Relaxed structures: Fm-3m BaF2(111) on I41/a CaMoO4(001)

5 cells of BaF2(111) on 3 of CaMoO4(001), with [1-21] along [110]; the film is strained by +1.6% and −2.3% in the plane and +0.4% along its normal. The learned potential PET-MAD placed the film on the substrate, for up to three pairs of terminations. DFT then relaxed up to 6 Å on each side of the interface, with the rest of the substrate held and the rest of the film rigid, and the same atoms of each slab alone.

The interface (30 Ba, 21 Ca, 60 F, 21 Mo and 84 O atoms), relaxed in r2SCAN+rVV10:
216
Lattice="5.2092 5.2092 0 -10.4184 5.2092 0 0 0 53.76" pbc="T T F"
O -0.882 1.164 6.88
O -4.334 4.057 6.878
O 0.876 4.057 6.878
O -6.092 6.373 6.88
O -0.882 6.373 6.88
O -4.334 9.266 6.878
Mo -0.004 0.004 7.853
Ca -2.607 2.605 7.906
Ca 2.602 2.605 7.906
Mo -5.213 5.213 7.853
Mo -0.004 5.213 7.853
Ca -2.608 7.814 7.906
O -6.495 4.317 8.755
O -1.286 4.317 8.755
O 3.923 4.317 8.755
O -9.135 6.103 8.757
O -3.926 6.103 8.757
O 1.283 6.103 8.757
O -1.254 1.758 9.692
O -3.954 3.451 9.694
O 1.255 3.451 9.694
O -6.463 6.967 9.692
O -1.254 6.967 9.692
O -3.954 8.66 9.694
Mo -5.209 2.604 10.634
Mo 0 2.604 10.634
Ca -7.816 5.21 10.63
Ca -2.607 5.21 10.63
Ca 2.603 5.21 10.63
Mo -5.209 7.814 10.634
O 0.802 1.357 11.606
O -6.012 3.852 11.605
O -0.803 3.852 11.605
O -4.407 6.566 11.606
O 0.802 6.566 11.606
O -6.012 9.061 11.605
O -1.805 1.343 12.515
O -3.404 3.867 12.515
O 1.805 3.867 12.515
O -7.015 6.552 12.515
O -1.805 6.552 12.515
O -3.404 9.076 12.515
Ca 0 0 13.483
Mo -2.605 2.605 13.483
Mo 2.605 2.605 13.483
Ca -5.209 5.209 13.483
Ca 0 5.209 13.483
Mo -2.605 7.814 13.483
O 1.343 1.805 14.451
O -6.552 3.404 14.451
O -1.343 3.404 14.451
O -3.867 7.015 14.451
O 1.343 7.015 14.451
O -6.552 8.613 14.451
O -1.343 0.799 15.341
O -3.867 4.41 15.341
O 1.343 4.41 15.341
O -6.552 6.008 15.341
O -1.343 6.008 15.341
O -3.866 9.619 15.341
Ca -5.209 2.605 16.309
Ca 0 2.605 16.309
Mo -7.814 5.209 16.309
Mo -2.605 5.209 16.309
Mo 2.605 5.209 16.309
Ca -5.209 7.814 16.309
O -7.015 3.947 17.277
O -1.805 3.947 17.277
O 3.404 3.947 17.277
O -8.613 6.471 17.277
O -3.404 6.471 17.277
O 1.805 6.471 17.277
O -0.799 1.262 18.168
O -4.41 3.947 18.168
O 0.799 3.947 18.168
O -6.008 6.471 18.168
O -0.799 6.471 18.168
O -4.41 9.156 18.168
Mo 0 0 19.135
Ca -2.605 2.605 19.135
Ca 2.605 2.605 19.135
Mo -5.209 5.209 19.135
Mo 0 5.209 19.135
Ca -2.605 7.814 19.135
O -6.471 4.41 20.103
O -1.262 4.41 20.103
O 3.947 4.41 20.103
O -9.157 6.008 20.103
O -3.947 6.008 20.103
O 1.262 6.008 20.103
O -1.26 1.806 20.991
O -3.976 3.404 21.02
O 1.244 3.417 20.966
O -6.432 7.008 21.005
O -1.255 7.002 21.03
O -3.977 8.622 20.998
Mo 0.002 2.612 21.946
Ca 2.604 5.223 21.948
Ca -7.798 5.206 21.955
Ca -2.607 5.189 21.993
Mo -5.199 7.812 21.994
Mo -0.001 7.798 22.004
O 0.825 1.349 22.886
O -0.841 3.833 22.93
O -6.097 3.783 22.982
O 0.811 6.526 22.95
O -4.316 6.594 22.951
O -6.066 9.052 22.951
O 1.744 3.873 23.723
O -3.526 3.832 23.793
O -6.88 6.536 23.761
O -3.475 9.157 23.767
O -1.79 1.319 23.858
O -1.762 6.426 23.944
Mo -7.792 7.807 24.627
Ca 5.172 5.218 24.741
Mo -2.613 7.845 24.655
Mo -2.699 2.578 24.759
Ca 0.054 5.071 24.778
Ca -5.192 5.261 24.939
O 1.4 1.742 25.551
O -6.677 3.445 25.699
O -3.859 7.18 25.695
O -6.76 8.671 25.747
O -1.49 3.347 25.774
O 1.409 6.837 25.771
F -3.932 4.335 26.573
F -6.374 6.083 26.896
F 0.655 4.409 26.981
F 4.978 5.31 27.062
Ba 1.387 1.836 28.149
Ba -1.816 4.9 28.149
Ba 2.518 5.831 28.098
Ba -4.872 7.955 28.105
F -2.444 7.28 28.164
Ba -5.931 3.849 28.261
F -1.052 2.482 29.006
F -8.37 4.717 29.042
F 0.22 6.627 29.015
F 3.158 3.518 29.051
F -4.231 5.532 29.198
F 1.365 1.793 30.823
F -1.72 4.856 30.789
F 2.464 5.896 30.777
F -4.89 8.02 30.803
F -5.925 3.821 30.915
Ba -1.038 2.462 31.733
Ba 3.144 3.501 31.748
Ba -8.335 4.546 31.714
Ba 0.021 6.624 31.706
Ba -4.152 5.604 31.756
F -3.443 3.176 32.636
F 0.724 4.218 32.636
F 4.891 5.26 32.636
F -6.569 6.302 32.636
F -2.401 7.344 32.636
F -1.041 2.454 34.408
F 3.127 3.496 34.408
F -8.334 4.538 34.408
F -4.166 5.579 34.408
F 0.001 6.621 34.408
Ba -3.458 3.163 35.307
Ba 0.71 4.204 35.307
Ba 4.877 5.246 35.307
Ba -6.583 6.288 35.307
Ba -2.416 7.33 35.307
F 1.419 1.787 36.205
F -5.874 3.871 36.205
F -1.707 4.913 36.205
F 2.461 5.955 36.205
F -4.832 8.038 36.205
F -3.472 3.148 37.977
F 0.696 4.19 37.977
F 4.863 5.232 37.977
F -6.597 6.274 37.977
F -2.43 7.316 37.977
Ba 1.404 1.774 38.877
Ba -5.889 3.857 38.877
Ba -1.721 4.899 38.877
Ba 2.446 5.941 38.877
Ba -4.847 8.025 38.877
F -1.012 2.482 39.775
F 3.155 3.524 39.775
F -8.305 4.566 39.775
F -4.138 5.607 39.775
F 0.03 6.649 39.775
F 1.39 1.759 41.547
F -5.903 3.843 41.547
F -1.735 4.885 41.547
F 2.432 5.927 41.547
F -4.861 8.01 41.547
Ba -1.027 2.471 42.458
Ba 3.14 3.513 42.458
Ba -8.32 4.555 42.458
Ba -4.153 5.597 42.458
Ba 0.014 6.639 42.458
F -3.437 3.184 43.377
F 0.73 4.225 43.377
F 4.898 5.267 43.377
F -6.562 6.309 43.377
F -2.395 7.351 43.377
F -1.036 2.457 45.105
F 3.131 3.499 45.105
F -8.329 4.541 45.105
F -4.162 5.583 45.105
F 0.006 6.624 45.105
Ba -3.454 3.164 46.025
Ba 0.713 4.206 46.025
Ba 4.88 5.248 46.025
Ba -6.58 6.29 46.025
Ba -2.413 7.331 46.025
F 1.421 1.788 46.862
F -5.872 3.872 46.862
F -1.705 4.914 46.862
F 2.463 5.956 46.862
F -4.83 8.04 46.862

The strained slab of Fm-3m BaF2(111) alone (30 Ba and 60 F atoms), relaxed in r2SCAN+rVV10:
90
Lattice="5.2092 5.2092 0 -10.4184 5.2092 0 0 0 33.6" pbc="T T F"
F -3.472 3.142 7.031
F 0.697 4.184 7.032
F 4.864 5.224 7.029
F -6.596 6.267 7.03
F -2.427 7.304 7.03
Ba 1.398 1.764 7.869
Ba -5.893 3.846 7.867
Ba -1.729 4.891 7.87
Ba 2.441 5.93 7.87
Ba -4.852 8.014 7.867
F -1.014 2.472 8.787
F 3.154 3.513 8.787
F -8.307 4.554 8.785
F -4.139 5.597 8.786
F 0.027 6.639 8.787
F 1.389 1.752 10.515
F -5.904 3.836 10.515
F -1.738 4.878 10.516
F 2.431 5.92 10.516
F -4.862 8.003 10.515
Ba -1.027 2.462 11.436
Ba 3.141 3.504 11.436
Ba -8.32 4.545 11.434
Ba -4.153 5.588 11.435
Ba 0.015 6.63 11.436
F -3.438 3.176 12.344
F 0.729 4.218 12.344
F 4.897 5.26 12.344
F -6.564 6.302 12.344
F -2.396 7.344 12.344
F -1.036 2.454 14.116
F 3.132 3.496 14.116
F -8.329 4.538 14.116
F -4.161 5.579 14.116
F 0.006 6.621 14.116
Ba -3.453 3.163 15.015
Ba 0.715 4.204 15.015
Ba 4.882 5.246 15.015
Ba -6.578 6.288 15.015
Ba -2.411 7.33 15.015
F 1.424 1.787 15.914
F -5.869 3.871 15.914
F -1.702 4.913 15.914
F 2.466 5.955 15.914
F -4.827 8.038 15.914
F -3.467 3.148 17.686
F 0.701 4.19 17.686
F 4.868 5.232 17.686
F -6.592 6.274 17.686
F -2.425 7.316 17.686
Ba 1.409 1.773 18.585
Ba -5.884 3.857 18.585
Ba -1.716 4.899 18.585
Ba 2.451 5.941 18.585
Ba -4.842 8.024 18.585
F -1.007 2.482 19.483
F 3.16 3.523 19.483
F -8.3 4.565 19.483
F -4.133 5.607 19.483
F 0.035 6.649 19.483
F 1.395 1.759 21.255
F -5.898 3.843 21.255
F -1.73 4.885 21.255
F 2.437 5.927 21.255
F -4.856 8.01 21.255
Ba -1.022 2.471 22.166
Ba 3.145 3.513 22.166
Ba -8.315 4.555 22.166
Ba -4.148 5.597 22.166
Ba 0.02 6.639 22.166
F -3.432 3.183 23.085
F 0.736 4.225 23.085
F 4.903 5.267 23.085
F -6.557 6.309 23.085
F -2.39 7.351 23.085
F -1.031 2.457 24.813
F 3.136 3.499 24.813
F -8.324 4.541 24.813
F -4.157 5.582 24.813
F 0.011 6.624 24.813
Ba -3.449 3.164 25.733
Ba 0.718 4.206 25.733
Ba 4.886 5.248 25.733
Ba -6.575 6.289 25.733
Ba -2.407 7.331 25.733
F 1.426 1.788 26.57
F -5.867 3.872 26.57
F -1.7 4.914 26.57
F 2.468 5.956 26.57
F -4.825 8.039 26.57
